Relaxed structures from a DFT study of these cases:
- the reaction pyrrole → NC4H4* + H* (by N-H scission) on bare Cu(111)
- the reaction pyrrole → C4H4N* + H* (by C-H scission) on bare Cu(111)
- pyrrole adsorbed on bare Cu(111)

They can include metastable forms and reference structures, such as a clean host or a free molecule. Learned potentials proposed many of the starting structures, and made any amorphous part.

A slab (C4Cu64H5N), relaxed in r2SCAN+rVV10 with the first 32 atoms held:
74
Lattice="10.07 0 0 -5.035 8.7209 0 0 0 25" pbc="T T F"
Cu 0 1.454 6
Cu 2.518 1.454 6
Cu 5.035 1.454 6
Cu 7.552 1.454 6
Cu -1.259 3.634 6
Cu 1.259 3.634 6
Cu 3.776 3.634 6
Cu 6.294 3.634 6
Cu -2.518 5.814 6
Cu 0 5.814 6
Cu 2.518 5.814 6
Cu 5.035 5.814 6
Cu -3.776 7.994 6
Cu -1.259 7.994 6
Cu 1.259 7.994 6
Cu 3.776 7.994 6
Cu 1.259 0.727 8.056
Cu 3.776 0.727 8.056
Cu 6.294 0.727 8.056
Cu 8.811 0.727 8.056
Cu 0 2.907 8.056
Cu 2.518 2.907 8.056
Cu 5.035 2.907 8.056
Cu 7.552 2.907 8.056
Cu -1.259 5.087 8.056
Cu 1.259 5.087 8.056
Cu 3.776 5.087 8.056
Cu 6.294 5.087 8.056
Cu -2.518 7.267 8.056
Cu 0 7.267 8.056
Cu 2.518 7.267 8.056
Cu 5.035 7.267 8.056
Cu 2.507 0.004 10.092
Cu 5.026 0.007 10.098
Cu 7.547 0.003 10.093
Cu 10.065 0.003 10.094
Cu 1.252 2.195 10.114
Cu 3.769 2.183 10.098
Cu 6.285 2.184 10.099
Cu 8.803 2.179 10.086
Cu 0.002 4.371 10.142
Cu 2.503 4.36 10.113
Cu 5.027 4.368 10.093
Cu 7.539 4.368 10.086
Cu -1.258 6.541 10.115
Cu 1.242 6.542 10.113
Cu 3.771 6.546 10.094
Cu 6.286 6.548 10.095
Cu -0.016 1.449 12.121
Cu 2.516 1.45 12.132
Cu 5.027 1.461 12.145
Cu 7.537 1.455 12.138
Cu -1.304 3.619 12.089
Cu 3.784 3.634 12.124
Cu 6.277 3.637 12.138
Cu -2.54 5.819 12.123
Cu 2.527 5.831 12.11
Cu 5.028 5.82 12.14
Cu -3.786 8 12.138
Cu -1.273 8.013 12.131
Cu 1.253 8.018 12.122
Cu 3.769 8.003 12.138
Cu 1.261 3.627 12.207
Cu -0.015 5.838 12.21
H 2.396 4.198 14.779
C 1.326 4.327 14.762
C 0.614 5.566 14.755
H 1.041 6.557 14.768
H 0.504 2.248 14.934
C 0.385 3.317 14.869
H -1.722 3.401 14.907
C -0.733 5.264 14.858
H -1.597 5.905 14.919
N -0.848 3.903 14.95

A slab (C4Cu64H5N), relaxed in r2SCAN+rVV10 with the first 32 atoms held:
74
Lattice="10.07 0 0 -5.035 8.7209 0 0 0 25" pbc="T T F"
Cu 0 1.454 6
Cu 2.518 1.454 6
Cu 5.035 1.454 6
Cu 7.552 1.454 6
Cu -1.259 3.634 6
Cu 1.259 3.634 6
Cu 3.776 3.634 6
Cu 6.294 3.634 6
Cu -2.518 5.814 6
Cu 0 5.814 6
Cu 2.518 5.814 6
Cu 5.035 5.814 6
Cu -3.776 7.994 6
Cu -1.259 7.994 6
Cu 1.259 7.994 6
Cu 3.776 7.994 6
Cu 1.259 0.727 8.056
Cu 3.776 0.727 8.056
Cu 6.294 0.727 8.056
Cu 8.811 0.727 8.056
Cu 0 2.907 8.056
Cu 2.518 2.907 8.056
Cu 5.035 2.907 8.056
Cu 7.552 2.907 8.056
Cu -1.259 5.087 8.056
Cu 1.259 5.087 8.056
Cu 3.776 5.087 8.056
Cu 6.294 5.087 8.056
Cu -2.518 7.267 8.056
Cu 0 7.267 8.056
Cu 2.518 7.267 8.056
Cu 5.035 7.267 8.056
Cu 2.511 0.005 10.098
Cu 5.03 0.002 10.093
Cu 7.542 0.002 10.091
Cu 10.061 0.003 10.096
Cu 1.251 2.184 10.101
Cu 3.768 2.183 10.098
Cu 6.287 2.192 10.116
Cu 8.803 2.183 10.095
Cu -0.007 4.366 10.095
Cu 2.51 4.366 10.096
Cu 5.037 4.358 10.112
Cu 7.536 4.368 10.133
Cu -3.774 6.54 10.11
Cu -1.272 6.54 10.114
Cu 1.251 6.548 10.091
Cu 3.761 6.549 10.085
Cu 5.019 1.446 12.13
Cu 7.551 1.443 12.123
Cu -0.007 1.454 12.144
Cu 2.507 1.458 12.142
Cu -1.244 3.625 12.112
Cu 1.254 3.639 12.143
Cu 3.754 3.634 12.124
Cu 0.008 5.82 12.123
Cu 2.504 5.821 12.136
Cu 4.996 5.837 12.089
Cu -3.789 8.013 12.125
Cu -1.263 8.008 12.132
Cu 1.251 7.998 12.139
Cu 3.762 8.001 12.136
Cu 6.278 3.623 12.206
Cu -2.516 5.832 12.198
H 7.188 2.864 14.79
C 6.826 3.88 14.775
C -2.455 5.07 14.783
H -1.378 5.131 14.792
H 4.597 3.685 14.928
C 5.501 4.269 14.876
C -3.327 6.139 14.884
H 4.633 6.191 14.92
H -3.141 7.198 14.949
N 5.473 5.634 14.963

A slab (C4Cu64H5N), relaxed in r2SCAN+rVV10 with the first 32 atoms held:
74
Lattice="10.07 0 0 -5.035 8.7209 0 0 0 25" pbc="T T F"
Cu 0 1.454 6
Cu 2.518 1.454 6
Cu 5.035 1.454 6
Cu 7.552 1.454 6
Cu -1.259 3.634 6
Cu 1.259 3.634 6
Cu 3.776 3.634 6
Cu 6.294 3.634 6
Cu -2.518 5.814 6
Cu 0 5.814 6
Cu 2.518 5.814 6
Cu 5.035 5.814 6
Cu -3.776 7.994 6
Cu -1.259 7.994 6
Cu 1.259 7.994 6
Cu 3.776 7.994 6
Cu 1.259 0.727 8.056
Cu 3.776 0.727 8.056
Cu 6.294 0.727 8.056
Cu 8.811 0.727 8.056
Cu 0 2.907 8.056
Cu 2.518 2.907 8.056
Cu 5.035 2.907 8.056
Cu 7.552 2.907 8.056
Cu -1.259 5.087 8.056
Cu 1.259 5.087 8.056
Cu 3.776 5.087 8.056
Cu 6.294 5.087 8.056
Cu -2.518 7.267 8.056
Cu 0 7.267 8.056
Cu 2.518 7.267 8.056
Cu 5.035 7.267 8.056
Cu 2.51 0.005 10.097
Cu 5.029 0.003 10.092
Cu 7.54 0.003 10.09
Cu 10.06 0.003 10.096
Cu 1.251 2.184 10.1
Cu 3.768 2.183 10.097
Cu 6.286 2.193 10.117
Cu 8.803 2.183 10.094
Cu -0.007 4.366 10.094
Cu 2.509 4.367 10.095
Cu 5.037 4.358 10.112
Cu 7.536 4.369 10.135
Cu -3.775 6.54 10.112
Cu -1.273 6.54 10.115
Cu 1.25 6.549 10.09
Cu 3.76 6.55 10.083
Cu 5.019 1.448 12.13
Cu 7.551 1.443 12.122
Cu -0.007 1.454 12.143
Cu 2.507 1.458 12.142
Cu -1.242 3.624 12.11
Cu 1.255 3.638 12.142
Cu 3.752 3.634 12.121
Cu 0.007 5.82 12.123
Cu 2.501 5.822 12.135
Cu 4.991 5.839 12.087
Cu -3.789 8.013 12.124
Cu -1.263 8.009 12.131
Cu 1.25 7.998 12.139
Cu 3.76 8.003 12.136
Cu 6.277 3.626 12.209
Cu -2.518 5.833 12.203
H 7.275 2.896 14.77
C 6.877 3.899 14.761
C -2.445 5.116 14.771
H -1.371 5.214 14.781
H 4.657 3.627 14.919
C 5.54 4.242 14.865
H 4.607 6.134 14.917
C -3.354 6.153 14.88
H -3.203 7.218 14.948
N 5.465 5.605 14.957

A slab (C4Cu64H5N), relaxed in r2SCAN+rVV10 with the first 32 atoms held:
74
Lattice="10.07 0 0 -5.035 8.7209 0 0 0 25" pbc="T T F"
Cu 0 1.454 6
Cu 2.518 1.454 6
Cu 5.035 1.454 6
Cu 7.552 1.454 6
Cu -1.259 3.634 6
Cu 1.259 3.634 6
Cu 3.776 3.634 6
Cu 6.294 3.634 6
Cu -2.518 5.814 6
Cu 0 5.814 6
Cu 2.518 5.814 6
Cu 5.035 5.814 6
Cu -3.776 7.994 6
Cu -1.259 7.994 6
Cu 1.259 7.994 6
Cu 3.776 7.994 6
Cu 1.259 0.727 8.056
Cu 3.776 0.727 8.056
Cu 6.294 0.727 8.056
Cu 8.811 0.727 8.056
Cu 0 2.907 8.056
Cu 2.518 2.907 8.056
Cu 5.035 2.907 8.056
Cu 7.552 2.907 8.056
Cu -1.259 5.087 8.056
Cu 1.259 5.087 8.056
Cu 3.776 5.087 8.056
Cu 6.294 5.087 8.056
Cu -2.518 7.267 8.056
Cu 0 7.267 8.056
Cu 2.518 7.267 8.056
Cu 5.035 7.267 8.056
Cu 2.516 0.002 10.115
Cu 7.537 0.001 10.117
Cu 10.062 0.007 10.092
Cu 1.248 2.182 10.091
Cu 3.766 2.185 10.095
Cu 6.288 2.186 10.094
Cu 8.806 2.183 10.091
Cu -0.008 4.356 10.084
Cu 2.508 4.364 10.096
Cu 5.027 4.366 10.101
Cu 7.546 4.364 10.096
Cu 3.769 6.546 10.098
Cu 6.284 6.546 10.098
Cu -1.268 6.556 10.11
Cu 1.252 6.557 10.113
Cu -0.007 8.716 10.134
Cu -0.01 1.461 12.139
Cu 2.498 1.473 12.124
Cu 5.024 1.489 12.11
Cu 7.552 1.474 12.121
Cu -1.269 3.634 12.135
Cu 1.248 3.633 12.135
Cu 3.763 3.645 12.143
Cu 6.286 3.645 12.143
Cu -2.538 5.812 12.125
Cu -0.011 5.784 12.088
Cu 2.518 5.811 12.125
Cu 5.025 5.82 12.143
Cu -3.798 8 12.133
Cu 3.781 8 12.131
Cu -1.286 8.002 12.199
Cu 1.265 8.002 12.213
H 6.508 0.459 14.762
H 3.793 0.605 14.781
C -0.644 8.428 14.77
C 0.782 8.352 14.752
H -0.096 5.291 14.925
H 2.083 6.533 14.913
C 1.119 7.014 14.858
C -1.121 7.135 14.885
N -0.041 6.298 14.962
H -2.128 6.759 14.957

A slab (C4Cu64H5N), relaxed in r2SCAN+rVV10 with the first 32 atoms held:
74
Lattice="10.07 0 0 -5.035 8.7209 0 0 0 25" pbc="T T F"
Cu 0 1.454 6
Cu 2.518 1.454 6
Cu 5.035 1.454 6
Cu 7.552 1.454 6
Cu -1.259 3.634 6
Cu 1.259 3.634 6
Cu 3.776 3.634 6
Cu 6.294 3.634 6
Cu -2.518 5.814 6
Cu 0 5.814 6
Cu 2.518 5.814 6
Cu 5.035 5.814 6
Cu -3.776 7.994 6
Cu -1.259 7.994 6
Cu 1.259 7.994 6
Cu 3.776 7.994 6
Cu 1.259 0.727 8.056
Cu 3.776 0.727 8.056
Cu 6.294 0.727 8.056
Cu 8.811 0.727 8.056
Cu 0 2.907 8.056
Cu 2.518 2.907 8.056
Cu 5.035 2.907 8.056
Cu 7.552 2.907 8.056
Cu -1.259 5.087 8.056
Cu 1.259 5.087 8.056
Cu 3.776 5.087 8.056
Cu 6.294 5.087 8.056
Cu -2.518 7.267 8.056
Cu 0 7.267 8.056
Cu 2.518 7.267 8.056
Cu 5.035 7.267 8.056
Cu 2.509 0.016 10.111
Cu 5.028 0.017 10.113
Cu 7.546 0.005 10.098
Cu 10.061 0.005 10.097
Cu 1.257 2.183 10.115
Cu 3.77 2.176 10.133
Cu 6.278 2.181 10.118
Cu 8.804 2.188 10.092
Cu -0.011 4.363 10.091
Cu 2.507 4.366 10.094
Cu 5.029 4.367 10.094
Cu 7.548 4.363 10.091
Cu -1.267 6.536 10.083
Cu 1.249 6.545 10.096
Cu 3.768 6.546 10.101
Cu 6.287 6.545 10.096
Cu -0.021 1.46 12.133
Cu 7.558 1.46 12.131
Cu -1.269 3.642 12.138
Cu 1.239 3.654 12.123
Cu 3.765 3.67 12.109
Cu 6.292 3.655 12.121
Cu -2.528 5.815 12.135
Cu -0.011 5.814 12.135
Cu 2.504 5.825 12.143
Cu 5.027 5.826 12.144
Cu -3.797 7.993 12.124
Cu -1.27 7.965 12.086
Cu 1.26 7.991 12.124
Cu 3.767 8.001 12.143
Cu 2.491 1.463 12.2
Cu 5.041 1.461 12.212
C 4.596 1.762 14.748
C 3.175 1.905 14.755
H 5.326 2.556 14.759
H 2.62 2.83 14.757
H 1.612 0.308 14.943
C 4.868 0.41 14.868
C 2.636 0.636 14.875
H -1.461 7.468 14.929
H 0.772 8.605 14.927
N -1.359 8.471 14.967

A slab (C4Cu64H5N), relaxed in r2SCAN+rVV10 with the first 32 atoms held:
74
Lattice="10.07 0 0 -5.035 8.7209 0 0 0 25" pbc="T T F"
Cu 0 1.454 6
Cu 2.518 1.454 6
Cu 5.035 1.454 6
Cu 7.552 1.454 6
Cu -1.259 3.634 6
Cu 1.259 3.634 6
Cu 3.776 3.634 6
Cu 6.294 3.634 6
Cu -2.518 5.814 6
Cu 0 5.814 6
Cu 2.518 5.814 6
Cu 5.035 5.814 6
Cu -3.776 7.994 6
Cu -1.259 7.994 6
Cu 1.259 7.994 6
Cu 3.776 7.994 6
Cu 1.259 0.727 8.056
Cu 3.776 0.727 8.056
Cu 6.294 0.727 8.056
Cu 8.811 0.727 8.056
Cu 0 2.907 8.056
Cu 2.518 2.907 8.056
Cu 5.035 2.907 8.056
Cu 7.552 2.907 8.056
Cu -1.259 5.087 8.056
Cu 1.259 5.087 8.056
Cu 3.776 5.087 8.056
Cu 6.294 5.087 8.056
Cu -2.518 7.267 8.056
Cu 0 7.267 8.056
Cu 2.518 7.267 8.056
Cu 5.035 7.267 8.056
Cu 2.51 0.007 10.094
Cu 5.035 0.001 10.114
Cu 7.537 0.002 10.112
Cu 10.065 0.006 10.094
Cu 1.253 2.183 10.094
Cu 3.766 2.183 10.092
Cu 6.285 2.187 10.098
Cu 8.806 2.184 10.093
Cu -0.008 4.36 10.086
Cu 2.511 4.374 10.114
Cu 5.029 4.364 10.098
Cu 7.544 4.365 10.099
Cu -1.272 6.548 10.086
Cu 3.762 6.54 10.114
Cu 6.286 6.548 10.093
Cu 1.262 6.55 10.142
Cu -0.007 1.462 12.138
Cu 2.509 1.459 12.138
Cu 5.022 1.471 12.132
Cu 7.546 1.477 12.123
Cu -1.273 3.636 12.137
Cu 1.243 3.629 12.121
Cu 3.777 3.628 12.131
Cu 6.287 3.641 12.145
Cu -2.533 5.818 12.139
Cu -0.044 5.802 12.09
Cu 5.044 5.814 12.124
Cu -3.782 8.001 12.14
Cu -1.281 8 12.123
Cu 3.785 8.011 12.111
Cu 2.521 5.807 12.209
Cu 1.244 8.016 12.203
H 3.664 6.216 14.777
C 2.602 6.403 14.763
C 1.957 7.676 14.774
H 2.437 8.642 14.787
H 1.672 4.368 14.918
C 1.61 5.443 14.864
H -0.49 5.636 14.909
C 0.597 7.446 14.875
H -0.232 8.131 14.942
N 0.41 6.092 14.955

A slab (C4Cu64H5N), relaxed in r2SCAN+rVV10 with the first 32 atoms held:
74
Lattice="10.07 0 0 -5.035 8.7209 0 0 0 25" pbc="T T F"
Cu 0 1.454 6
Cu 2.518 1.454 6
Cu 5.035 1.454 6
Cu 7.552 1.454 6
Cu -1.259 3.634 6
Cu 1.259 3.634 6
Cu 3.776 3.634 6
Cu 6.294 3.634 6
Cu -2.518 5.814 6
Cu 0 5.814 6
Cu 2.518 5.814 6
Cu 5.035 5.814 6
Cu -3.776 7.994 6
Cu -1.259 7.994 6
Cu 1.259 7.994 6
Cu 3.776 7.994 6
Cu 1.259 0.727 8.056
Cu 3.776 0.727 8.056
Cu 6.294 0.727 8.056
Cu 8.811 0.727 8.056
Cu 0 2.907 8.056
Cu 2.518 2.907 8.056
Cu 5.035 2.907 8.056
Cu 7.552 2.907 8.056
Cu -1.259 5.087 8.056
Cu 1.259 5.087 8.056
Cu 3.776 5.087 8.056
Cu 6.294 5.087 8.056
Cu -2.518 7.267 8.056
Cu 0 7.267 8.056
Cu 2.518 7.267 8.056
Cu 5.035 7.267 8.056
Cu 2.514 0.002 10.086
Cu 5.028 0.022 10.11
Cu 7.542 0.019 10.112
Cu 10.067 0.001 10.089
Cu 1.253 2.191 10.078
Cu 3.78 2.197 10.124
Cu 8.794 2.177 10.104
Cu -0.007 4.369 10.081
Cu 2.513 4.364 10.074
Cu 5.048 4.353 10.119
Cu 7.528 4.356 10.12
Cu -1.261 6.545 10.08
Cu 1.272 6.542 10.118
Cu 3.767 6.544 10.076
Cu 6.271 6.534 10.115
Cu 6.287 2.181 10.184
Cu 0.029 1.448 12.111
Cu 2.474 1.45 12.105
Cu 1.236 3.634 12.112
Cu -1.225 3.656 12.092
Cu 3.728 3.661 12.141
Cu -2.513 5.838 12.121
Cu -0.006 5.821 12.124
Cu -3.782 7.994 12.135
Cu -1.292 7.975 12.109
Cu 1.249 7.983 12.125
Cu 3.796 7.992 12.099
Cu 4.954 1.423 12.207
Cu 7.619 1.424 12.205
Cu 2.505 5.822 12.183
Cu 5.017 5.838 12.172
Cu 6.315 3.683 12.254
H 3.759 5.1 13.113
N 6.308 3.026 14.158
C 5.191 2.229 14.296
C 7.39 2.183 14.307
H 8.383 2.596 14.439
H 4.216 2.682 14.424
C 5.551 0.885 14.518
C 6.974 0.856 14.527
H 7.6 0.02 14.799
H 4.889 0.076 14.79

A slab (C4Cu64H5N), relaxed in r2SCAN+rVV10 with the first 32 atoms held:
74
Lattice="10.07 0 0 -5.035 8.7209 0 0 0 25" pbc="T T F"
Cu 0 1.454 6
Cu 2.518 1.454 6
Cu 5.035 1.454 6
Cu 7.552 1.454 6
Cu -1.259 3.634 6
Cu 1.259 3.634 6
Cu 3.776 3.634 6
Cu 6.294 3.634 6
Cu -2.518 5.814 6
Cu 0 5.814 6
Cu 2.518 5.814 6
Cu 5.035 5.814 6
Cu -3.776 7.994 6
Cu -1.259 7.994 6
Cu 1.259 7.994 6
Cu 3.776 7.994 6
Cu 1.259 0.727 8.056
Cu 3.776 0.727 8.056
Cu 6.294 0.727 8.056
Cu 8.811 0.727 8.056
Cu 0 2.907 8.056
Cu 2.518 2.907 8.056
Cu 5.035 2.907 8.056
Cu 7.552 2.907 8.056
Cu -1.259 5.087 8.056
Cu 1.259 5.087 8.056
Cu 3.776 5.087 8.056
Cu 6.294 5.087 8.056
Cu -2.518 7.267 8.056
Cu 0 7.267 8.056
Cu 2.518 7.267 8.056
Cu 5.035 7.267 8.056
Cu 7.553 0.001 10.087
Cu 1.24 2.189 10.128
Cu 3.773 2.185 10.088
Cu 6.289 2.183 10.083
Cu 8.812 2.176 10.1
Cu -2.513 4.375 10.125
Cu 0 4.359 10.109
Cu 2.489 4.351 10.13
Cu 5.03 4.367 10.085
Cu -1.266 6.542 10.085
Cu 1.258 6.547 10.094
Cu 3.773 6.544 10.093
Cu 6.283 6.545 10.086
Cu -2.531 8.719 10.084
Cu -0.023 8.714 10.119
Cu 0.011 0.021 10.162
Cu 2.549 1.444 12.075
Cu 7.515 1.439 12.095
Cu 5.034 1.458 12.137
Cu 3.789 3.636 12.113
Cu 6.282 3.632 12.122
Cu -1.277 3.654 12.126
Cu 0.008 5.846 12.102
Cu 2.515 5.828 12.133
Cu 5.014 5.804 12.121
Cu 1.253 8.001 12.133
Cu 3.759 7.983 12.132
Cu 1.253 3.669 12.24
Cu -2.527 5.819 12.18
Cu -3.775 7.978 12.187
Cu -1.263 7.994 12.186
Cu -0.018 1.427 12.272
H -2.512 7.265 13.126
C 0.139 2.559 13.858
H 2.3 2.739 14.352
H 8.175 2.856 14.412
C 1.282 3.052 14.541
N -0.927 3.078 14.6
C 0.872 3.839 15.645
C -0.501 3.827 15.658
H -1.204 4.286 16.334
H 1.509 4.329 16.363
